Relaxed structures from a DFT study of As on Si's site at the 90° Shockley partial in Si (Fd-3m)

They can include metastable forms and reference structures, such as a clean host or a free molecule. Learned potentials proposed many of the starting structures, and made any amorphous part.

The defect in the dipole's cell (AsSi575, charge +1), relaxed in r2SCAN:
576
Lattice="18.8602 -18.9094 0.0129 21.0645 18.9094 -0.0214 0 0 15.3992" pbc="T T T"
Si 19.642 -16.148 0.019
Si 21.83 -15.347 0.02
Si 15.074 -12.989 0.015
Si 21.739 -12.989 0.014
Si 17.296 -12.198 0.017
Si 23.924 -12.161 0.012
Si 10.549 -9.86 0.017
Si 17.263 -9.834 0.013
Si 23.899 -9.819 0.008
Si 19.488 -9.051 0.012
Si 19.518 -6.69 0.011
Si 26.124 -6.698 0
Si 8.259 -5.883 0.01
Si 15.07 -5.895 0.005
Si 21.746 -5.902 0.008
Si 28.342 -5.938 0.022
Si 28.357 -3.588 0.028
Si 15.168 -3.529 0.004
Si 21.849 -3.543 0.008
Si 3.68 -2.757 0.02
Si 17.441 -2.755 0.004
Si 24.084 -2.753 -0.001
Si 17.738 -0.406 0.013
Si 1.082 0.398 0.031
Si 19.977 0.399 -0.006
Si 20.259 2.748 0.006
Si 34.021 2.722 0.015
Si 7.339 2.79 0.002
Si 13.744 2.894 0.016
Si 22.508 3.545 0.005
Si 15.953 3.605 0.007
Si 36.233 3.556 0.006
Si 29.363 5.833 0.021
Si 16.015 5.94 0.009
Si 22.616 5.903 0.004
Si 31.61 6.648 -0.001
Si 18.226 6.709 0.003
Si 24.86 6.679 0.007
Si 24.893 9.046 0.003
Si 11.643 9.06 -0.01
Si 18.249 9.055 0.005
Si 13.849 9.82 0.024
Si 20.456 9.848 -0.002
Si 27.128 9.828 0.015
Si 20.424 12.203 -0.004
Si 27.103 12.204 0.002
Si 16.024 12.931 -0.012
Si 22.632 12.994 -0.005
Si 22.537 15.353 -0.007
Si 18.109 16.131 -0.01
Si 3.348 -0.398 0.082
Si 7.629 0.428 0.072
Si 29.326 3.433 0.051
Si 13.83 12.153 0.056
Si 30.591 -2.926 0.161
Si 13.349 0.612 0.263
As 31.13 -0.619 0.645
Si 11.135 0.616 1.254
Si 33.407 -0.62 1.672
Si 11.719 -3.423 1.806
Si 10.578 2.867 1.76
Si 16.327 -16.142 1.944
Si 18.528 -15.342 1.945
Si 18.424 -12.985 1.939
Si 25.024 -12.959 1.923
Si 13.901 -12.25 1.939
Si 20.632 -12.196 1.937
Si 13.894 -9.858 1.931
Si 20.598 -9.841 1.933
Si 27.186 -9.821 1.907
Si 16.134 -9.06 1.94
Si 29.405 -9.099 1.926
Si 9.431 -9.039 1.944
Si 22.806 -9.042 1.935
Si 29.399 -6.779 1.934
Si 16.166 -6.684 1.941
Si 22.832 -6.692 1.932
Si 9.435 -6.635 1.931
Si 18.414 -5.906 1.938
Si 25.048 -5.911 1.926
Si 11.687 -5.822 1.869
Si 25.132 -3.559 1.928
Si 4.834 -3.535 1.949
Si 18.517 -3.542 1.94
Si 33.755 -2.916 1.925
Si 20.768 -2.751 1.93
Si 14.057 -2.7 1.908
Si 21.045 -0.4 1.913
Si 27.6 -0.437 1.876
Si 23.316 0.392 1.863
Si 37.711 0.408 1.916
Si 23.618 2.741 1.918
Si 4.076 2.761 1.934
Si 16.966 2.756 1.937
Si 32.745 3.397 1.934
Si 19.193 3.547 1.933
Si 25.911 3.492 1.916
Si 6.227 3.608 1.905
Si 12.712 3.729 1.921
Si 32.723 5.811 1.922
Si 19.297 5.901 1.929
Si 25.987 5.869 1.921
Si 12.735 6.036 1.931
Si 14.95 6.737 1.934
Si 21.521 6.697 1.928
Si 8.342 6.766 1.862
Si 28.268 9.03 1.938
Si 14.954 9.065 1.946
Si 21.556 9.057 1.927
Si 17.154 9.844 1.93
Si 23.78 9.845 1.926
Si 17.12 12.187 1.929
Si 23.756 12.21 1.924
Si 19.311 12.986 1.923
Si 25.979 13.008 1.927
Si 19.214 15.336 1.915
Si 21.398 16.143 1.916
Si 21.082 18.501 1.927
Si 31.595 -6.023 2.02
Si 27.351 -2.793 1.965
Si 7.057 -2.706 1.957
Si 14.53 -0.372 2.009
Si 4.478 0.414 2.001
Si 16.747 0.402 1.961
Si 30.396 2.66 2.031
Si 28.249 6.629 1.96
Si 31.579 -3.696 2.108
Si 6.791 -0.339 2.107
Si 29.776 0.371 2.353
Si 11.233 -0.341 3.462
Si 34.252 0.352 3.704
Si 9.468 3.682 3.695
Si 26.089 -9.072 3.839
Si 12.777 -9.029 3.848
Si 12.792 -6.629 3.825
Si 24.072 -2.759 3.849
Si 10.659 -2.648 3.754
Si 24.295 -0.406 3.821
Si 36.57 -0.42 3.782
Si 1.103 0.406 3.847
Si 26.516 0.372 3.777
Si 33.99 2.716 3.835
Si 13.685 2.782 3.827
Si 22.522 3.541 3.845
Si 36.216 3.537 3.839
Si 22.628 5.905 3.847
Si 9.449 6.007 3.764
Si 24.875 6.684 3.844
Si 24.91 9.06 3.846
Si 20.415 12.193 3.849
Si 27.147 12.252 3.847
Si 22.621 12.984 3.846
Si 22.52 15.341 3.841
Si 18.111 16.144 3.837
Si 19.648 -16.145 3.87
Si 21.834 -15.341 3.871
Si 15.066 -13.006 3.86
Si 21.734 -12.991 3.863
Si 17.291 -12.211 3.862
Si 23.927 -12.195 3.858
Si 10.548 -9.868 3.864
Si 23.889 -9.852 3.856
Si 17.263 -9.846 3.859
Si 19.489 -9.059 3.858
Si 19.52 -6.7 3.857
Si 26.09 -6.745 3.85
Si 28.306 -6.046 3.856
Si 15.054 -5.868 3.864
Si 21.745 -5.905 3.856
Si 8.322 -5.803 3.864
Si 28.327 -3.74 3.868
Si 34.82 -3.614 3.887
Si 15.127 -3.491 3.87
Si 21.846 -3.55 3.851
Si 8.31 -3.388 3.854
Si 3.655 -2.767 3.865
Si 17.421 -2.742 3.866
Si 3.334 -0.406 3.871
Si 17.723 -0.392 3.921
Si 13.43 0.425 3.901
Si 19.995 0.397 3.872
Si 20.272 2.749 3.854
Si 26.983 2.7 3.877
Si 7.294 2.892 3.857
Si 15.902 3.554 3.857
Si 29.357 5.821 3.913
Si 15.993 5.905 3.859
Si 31.608 6.637 3.857
Si 18.208 6.687 3.852
Si 11.642 6.771 3.852
Si 18.238 9.037 3.851
Si 11.638 9.091 3.859
Si 13.856 9.813 3.877
Si 20.446 9.837 3.852
Si 27.15 9.859 3.855
Si 13.843 12.136 3.913
Si 16.021 12.952 3.862
Si 30.46 -2.876 4.033
Si 29.322 3.418 3.985
Si 7.702 0.602 4.124
Si 29.913 -0.626 4.546
Si 9.906 0.607 5.124
Si 27.692 -0.619 5.523
Si 10.445 2.851 5.628
Si 11.709 -3.433 5.739
Si 33.414 -0.435 5.728
Si 37.694 0.398 5.707
Si 8.356 6.746 5.714
Si 21.101 18.509 5.742
Si 16.301 -16.152 5.789
Si 18.51 -15.355 5.793
Si 18.414 -12.996 5.791
Si 25.022 -12.945 5.796
Si 13.942 -12.203 5.785
Si 20.623 -12.207 5.789
Si 20.587 -9.852 5.786
Si 13.916 -9.827 5.771
Si 27.193 -9.831 5.76
Si 22.795 -9.061 5.78
Si 29.399 -9.069 5.794
Si 9.429 -9.046 5.79
Si 16.151 -9.046 5.782
Si 16.181 -6.679 5.778
Si 22.815 -6.714 5.782
Si 29.396 -6.747 5.803
Si 9.434 -6.645 5.786
Si 31.6 -6.005 5.844
Si 18.425 -5.904 5.781
Si 25.026 -5.945 5.776
Si 11.681 -5.83 5.764
Si 4.818 -3.552 5.78
Si 25.085 -3.61 5.778
Si 18.531 -3.546 5.779
Si 27.296 -2.9 5.771
Si 20.781 -2.75 5.779
Si 33.704 -2.796 5.787
Si 7.027 -2.709 5.771
Si 14.017 -2.694 5.818
Si 21.066 -0.401 5.789
Si 4.317 0.408 5.822
Si 16.589 0.408 5.845
Si 23.305 0.404 5.77
Si 4.079 2.772 5.783
Si 16.954 2.75 5.784
Si 23.599 2.753 5.779
Si 19.189 3.539 5.776
Si 25.873 3.528 5.782
Si 32.859 3.514 5.792
Si 6.236 3.629 5.801
Si 12.658 3.583 5.754
Si 12.703 5.928 5.762
Si 19.295 5.898 5.776
Si 25.972 5.894 5.779
Si 32.785 5.887 5.777
Si 14.915 6.694 5.784
Si 21.523 6.688 5.773
Si 28.229 6.662 5.809
Si 14.937 9.034 5.799
Si 21.556 9.048 5.773
Si 28.259 9.049 5.786
Si 17.144 9.815 5.776
Si 23.781 9.833 5.772
Si 17.122 12.156 5.774
Si 23.751 12.198 5.768
Si 19.306 12.986 5.771
Si 25.972 12.992 5.77
Si 19.216 15.343 5.767
Si 21.404 16.146 5.766
Si 31.581 -3.682 5.901
Si 6.526 -0.374 5.884
Si 14.266 -0.333 5.947
Si 30.637 2.682 5.894
Si 31.234 0.376 6.182
Si 9.813 -0.373 7.309
Si 26.776 0.333 7.538
Si 10.408 -2.681 7.596
Si 24.452 -0.412 7.638
Si 34.521 0.376 7.609
Si 9.464 3.674 7.587
Si 9.441 5.997 7.641
Si 19.641 -16.149 7.719
Si 21.829 -15.348 7.719
Si 15.073 -12.992 7.715
Si 21.738 -12.991 7.714
Si 17.295 -12.199 7.717
Si 23.923 -12.162 7.712
Si 10.55 -9.861 7.717
Si 17.263 -9.834 7.713
Si 23.898 -9.821 7.708
Si 19.488 -9.051 7.711
Si 12.786 -9.05 7.698
Si 26.105 -9.041 7.685
Si 12.814 -6.664 7.675
Si 19.518 -6.691 7.711
Si 26.125 -6.701 7.7
Si 8.259 -5.883 7.71
Si 15.07 -5.894 7.705
Si 21.746 -5.902 7.708
Si 28.337 -5.936 7.722
Si 28.382 -3.591 7.731
Si 34.811 -3.636 7.685
Si 8.184 -3.51 7.699
Si 15.168 -3.528 7.704
Si 21.851 -3.543 7.708
Si 3.68 -2.758 7.719
Si 17.442 -2.755 7.704
Si 24.086 -2.753 7.7
Si 17.74 -0.406 7.712
Si 36.727 -0.412 7.666
Si 1.079 0.397 7.73
Si 19.979 0.399 7.693
Si 20.26 2.748 7.705
Si 27.024 2.694 7.667
Si 34.019 2.71 7.717
Si 7.339 2.79 7.701
Si 13.744 2.895 7.716
Si 29.331 3.435 7.748
Si 22.51 3.544 7.705
Si 15.953 3.606 7.706
Si 36.228 3.553 7.706
Si 29.363 5.832 7.722
Si 16.015 5.941 7.709
Si 22.617 5.902 7.703
Si 31.609 6.647 7.7
Si 11.645 6.738 7.682
Si 18.226 6.71 7.702
Si 24.861 6.678 7.706
Si 24.893 9.045 7.703
Si 11.643 9.059 7.69
Si 18.248 9.056 7.704
Si 13.848 9.822 7.724
Si 20.456 9.848 7.698
Si 27.128 9.826 7.714
Si 20.423 12.204 7.696
Si 27.104 12.203 7.701
Si 16.021 12.938 7.689
Si 22.631 12.994 7.695
Si 22.536 15.353 7.692
Si 18.106 16.134 7.69
Si 3.346 -0.399 7.78
Si 7.628 0.427 7.772
Si 13.828 12.155 7.757
Si 30.594 -2.856 7.856
Si 13.349 0.613 7.962
Si 31.136 -0.614 8.361
Si 11.135 0.616 8.954
Si 33.339 -0.608 9.362
Si 11.719 -3.423 9.505
Si 10.578 2.867 9.459
Si 16.326 -16.143 9.642
Si 18.527 -15.342 9.645
Si 18.424 -12.986 9.639
Si 25.023 -12.96 9.623
Si 13.899 -12.251 9.638
Si 20.631 -12.197 9.637
Si 13.894 -9.859 9.63
Si 20.597 -9.841 9.633
Si 27.185 -9.822 9.606
Si 16.134 -9.06 9.639
Si 29.404 -9.1 9.625
Si 9.431 -9.039 9.643
Si 22.805 -9.043 9.634
Si 29.399 -6.781 9.631
Si 16.167 -6.684 9.641
Si 22.832 -6.693 9.632
Si 9.435 -6.635 9.63
Si 18.414 -5.906 9.637
Si 25.048 -5.911 9.625
Si 11.687 -5.822 9.569
Si 25.136 -3.56 9.626
Si 4.833 -3.535 9.649
Si 18.517 -3.542 9.639
Si 33.749 -2.897 9.626
Si 20.768 -2.751 9.629
Si 14.057 -2.7 9.608
Si 21.046 -0.4 9.612
Si 27.608 -0.431 9.583
Si 23.318 0.391 9.562
Si 37.711 0.406 9.615
Si 23.62 2.74 9.618
Si 4.075 2.76 9.634
Si 16.967 2.756 9.636
Si 32.734 3.391 9.631
Si 19.193 3.547 9.632
Si 25.913 3.492 9.614
Si 6.226 3.607 9.605
Si 12.712 3.729 9.621
Si 32.722 5.806 9.621
Si 19.297 5.901 9.628
Si 25.988 5.868 9.621
Si 12.735 6.036 9.63
Si 14.949 6.739 9.635
Si 21.521 6.697 9.627
Si 8.341 6.765 9.562
Si 28.268 9.029 9.638
Si 14.953 9.066 9.646
Si 21.556 9.057 9.626
Si 17.153 9.845 9.629
Si 23.78 9.846 9.625
Si 17.119 12.188 9.626
Si 23.756 12.21 9.623
Si 19.31 12.987 9.622
Si 25.979 13.008 9.626
Si 19.213 15.337 9.614
Si 21.398 16.143 9.616
Si 21.081 18.501 9.627
Si 31.592 -6.017 9.719
Si 27.353 -2.788 9.655
Si 7.056 -2.706 9.656
Si 14.53 -0.372 9.709
Si 4.476 0.413 9.701
Si 16.748 0.402 9.66
Si 30.386 2.65 9.732
Si 28.25 6.629 9.66
Si 31.577 -3.693 9.782
Si 6.79 -0.34 9.807
Si 29.804 0.345 10.01
Si 11.234 -0.341 11.162
Si 34.256 0.343 11.37
Si 9.468 3.682 11.394
Si 26.088 -9.073 11.538
Si 12.777 -9.029 11.547
Si 26.089 -6.746 11.549
Si 12.792 -6.629 11.524
Si 24.071 -2.759 11.545
Si 10.659 -2.648 11.453
Si 24.292 -0.406 11.523
Si 36.568 -0.418 11.484
Si 1.101 0.405 11.548
Si 26.509 0.373 11.472
Si 33.989 2.709 11.527
Si 13.685 2.783 11.527
Si 22.523 3.541 11.543
Si 36.214 3.536 11.536
Si 22.628 5.904 11.546
Si 9.449 6.007 11.463
Si 24.875 6.684 11.543
Si 18.238 9.037 11.549
Si 24.91 9.06 11.545
Si 20.415 12.193 11.547
Si 27.147 12.252 11.546
Si 22.621 12.984 11.546
Si 22.519 15.341 11.541
Si 18.111 16.145 11.537
Si 19.648 -16.145 11.57
Si 21.833 -15.342 11.571
Si 15.066 -13.007 11.558
Si 21.734 -12.992 11.562
Si 17.29 -12.211 11.561
Si 23.926 -12.195 11.557
Si 10.548 -9.867 11.563
Si 23.889 -9.853 11.555
Si 17.263 -9.847 11.559
Si 19.488 -9.06 11.558
Si 19.52 -6.7 11.556
Si 28.304 -6.048 11.551
Si 15.054 -5.868 11.563
Si 21.744 -5.905 11.555
Si 8.322 -5.803 11.564
Si 28.324 -3.742 11.559
Si 21.846 -3.55 11.551
Si 34.823 -3.617 11.572
Si 15.127 -3.491 11.569
Si 8.31 -3.388 11.554
Si 3.655 -2.767 11.564
Si 17.421 -2.742 11.566
Si 3.333 -0.407 11.572
Si 17.723 -0.392 11.62
Si 13.431 0.426 11.6
Si 19.995 0.397 11.57
Si 20.272 2.749 11.554
Si 26.982 2.699 11.576
Si 7.294 2.892 11.556
Si 15.902 3.554 11.556
Si 29.357 5.823 11.617
Si 15.993 5.906 11.558
Si 31.608 6.638 11.553
Si 18.208 6.687 11.552
Si 11.642 6.771 11.552
Si 11.638 9.091 11.558
Si 13.855 9.815 11.579
Si 20.446 9.837 11.551
Si 27.15 9.86 11.555
Si 13.842 12.138 11.608
Si 16.021 12.951 11.561
Si 30.458 -2.88 11.711
Si 29.318 3.422 11.677
Si 7.702 0.602 11.823
Si 29.889 -0.636 12.21
Si 9.906 0.607 12.823
Si 27.684 -0.614 13.221
Si 10.445 2.851 13.327
Si 11.709 -3.433 13.439
Si 33.439 -0.444 13.408
Si 37.693 0.397 13.406
Si 8.357 6.747 13.414
Si 21.101 18.509 13.445
Si 16.301 -16.152 13.487
Si 18.51 -15.355 13.493
Si 18.414 -12.996 13.49
Si 25.023 -12.945 13.496
Si 13.942 -12.204 13.483
Si 20.623 -12.207 13.489
Si 20.587 -9.852 13.486
Si 13.915 -9.828 13.47
Si 27.193 -9.83 13.459
Si 22.795 -9.061 13.479
Si 29.4 -9.068 13.494
Si 9.429 -9.045 13.489
Si 16.151 -9.046 13.481
Si 16.18 -6.679 13.478
Si 22.814 -6.715 13.481
Si 29.396 -6.746 13.499
Si 9.434 -6.644 13.486
Si 31.6 -6.006 13.545
Si 18.425 -5.905 13.48
Si 25.025 -5.946 13.474
Si 11.681 -5.83 13.463
Si 4.818 -3.552 13.48
Si 25.082 -3.61 13.476
Si 18.531 -3.546 13.479
Si 27.29 -2.897 13.458
Si 20.781 -2.751 13.478
Si 33.715 -2.805 13.48
Si 7.027 -2.709 13.471
Si 14.017 -2.694 13.517
Si 21.062 -0.401 13.489
Si 4.318 0.408 13.522
Si 16.589 0.408 13.544
Si 23.3 0.405 13.469
Si 16.954 2.75 13.483
Si 4.079 2.772 13.483
Si 23.598 2.754 13.48
Si 19.189 3.539 13.475
Si 25.871 3.53 13.479
Si 32.863 3.514 13.485
Si 6.236 3.63 13.5
Si 12.658 3.583 13.454
Si 12.703 5.928 13.461
Si 19.295 5.898 13.476
Si 25.971 5.895 13.479
Si 32.784 5.888 13.474
Si 14.915 6.693 13.484
Si 21.523 6.688 13.473
Si 28.227 6.665 13.509
Si 14.938 9.033 13.498
Si 21.556 9.048 13.473
Si 28.258 9.051 13.487
Si 17.145 9.813 13.475
Si 23.781 9.833 13.472
Si 17.124 12.154 13.47
Si 23.751 12.198 13.468
Si 19.307 12.986 13.471
Si 25.972 12.993 13.47
Si 19.218 15.343 13.464
Si 21.405 16.146 13.467
Si 31.586 -3.677 13.578
Si 6.526 -0.374 13.583
Si 14.266 -0.333 13.646
Si 30.635 2.692 13.594
Si 31.256 0.379 13.791
Si 9.813 -0.373 15.009
Si 26.769 0.335 15.234
Si 10.408 -2.681 15.296
Si 24.446 -0.411 15.338
Si 34.52 0.389 15.294
Si 9.464 3.675 15.287
Si 9.441 5.997 15.341
Si 12.786 -9.05 15.397
Si 26.108 -9.039 15.385
Si 12.814 -6.664 15.375
Si 34.816 -3.645 15.379
Si 8.185 -3.509 15.398
Si 36.728 -0.414 15.368
Si 27.019 2.695 15.366
Si 11.646 6.737 15.382
